Relaxed structures from a DFT study of gaseous Mo(NtBu)2Cl2; name: bis(tert-butylimido)dichloromolybdenum

They can include metastable forms and fragments. An ion may have rearranged or come apart. Learned potentials proposed many of the starting structures.

The neutral form of Mo(NtBu)2Cl2 (8 C, 2 Cl, 18 H, 1 Mo and 2 N atoms, singlet), relaxed in ωB97X-D3(BJ):
31
pbc="F F F"
Mo -1.237 -1.705 -0.138
C 2.504 -2.297 -1.538
C 1.786 -1.222 -0.708
C 2.443 -1.073 0.67
C 1.762 0.111 -1.464
N 0.425 -1.679 -0.505
H 2.004 -2.429 -2.509
H 2.492 -3.261 -1.008
H 3.55 -2.004 -1.716
H 1.913 -0.323 1.275
H 3.492 -0.757 0.557
H 2.421 -2.031 1.211
H 1.227 0.002 -2.419
H 2.79 0.447 -1.674
H 1.259 0.887 -0.871
C -3.067 1.503 1.484
C -1.766 1.247 0.71
C -0.549 1.558 1.589
C -1.74 2.061 -0.59
N -1.751 -0.158 0.355
H -3.099 0.886 2.395
H -3.135 2.563 1.773
H -3.939 1.25 0.863
H -0.546 0.915 2.482
H -0.576 2.61 1.914
H 0.385 1.391 1.036
H -0.821 1.858 -1.159
H -1.783 3.138 -0.363
H -2.602 1.801 -1.223
Cl -1.506 -3.096 1.659
Cl -2.339 -2.191 -2.085

The cation of Mo(NtBu)2Cl2 (8 C, 2 Cl, 18 H, 1 Mo and 2 N atoms, charge +1, doublet), relaxed in ωB97X-D3(BJ):
31
pbc="F F F"
Mo -1.325 -1.45 -0.022
C 1.96 0.158 -1.282
C 1.54 -1.325 -1.359
C 1.387 -1.785 -2.818
C 2.488 -2.226 -0.559
N 0.238 -1.383 -0.748
H 2.016 0.497 -0.237
H 1.258 0.796 -1.84
H 2.958 0.256 -1.734
H 1.051 -2.831 -2.865
H 2.366 -1.714 -3.315
H 0.671 -1.151 -3.359
H 2.557 -1.893 0.488
H 3.491 -2.182 -1.007
H 2.145 -3.271 -0.579
C -2.858 1.466 1.93
C -1.426 1.395 1.356
C -0.371 1.451 2.469
C -1.203 2.469 0.281
N -1.329 0.111 0.716
H -3.025 0.672 2.672
H -2.98 2.44 2.427
H -3.608 1.385 1.13
H -0.531 0.649 3.204
H -0.447 2.419 2.986
H 0.643 1.361 2.052
H -0.195 2.385 -0.151
H -1.299 3.462 0.743
H -1.948 2.383 -0.523
Cl -1.342 -3.022 1.558
Cl -2.883 -1.522 -1.614

The anion of Mo(NtBu)2Cl2 (8 C, 2 Cl, 18 H, 1 Mo and 2 N atoms, charge -1, doublet), relaxed in ωB97X-D3(BJ):
31
pbc="F F F"
Mo -1.133 -1.475 -0.374
C 2.785 -2.531 -1.374
C 1.878 -1.437 -0.785
C 2.311 -1.115 0.654
C 1.958 -0.168 -1.648
N 0.515 -1.925 -0.773
H 2.459 -2.78 -2.396
H 2.715 -3.446 -0.765
H 3.84 -2.206 -1.406
H 1.659 -0.332 1.07
H 3.359 -0.768 0.689
H 2.213 -2.011 1.287
H 1.616 -0.386 -2.672
H 2.991 0.222 -1.693
H 1.297 0.605 -1.229
C -2.871 1.176 1.733
C -1.709 1.412 0.755
C -0.535 2.089 1.481
C -2.174 2.278 -0.426
N -1.275 0.143 0.237
H -2.55 0.502 2.542
H -3.225 2.125 2.173
H -3.709 0.69 1.209
H -0.188 1.453 2.311
H -0.83 3.072 1.89
H 0.307 2.235 0.787
H -1.341 2.436 -1.13
H -2.539 3.26 -0.08
H -2.981 1.764 -0.97
Cl -2.19 -3.044 1.088
Cl -2.655 -1.838 -2.182
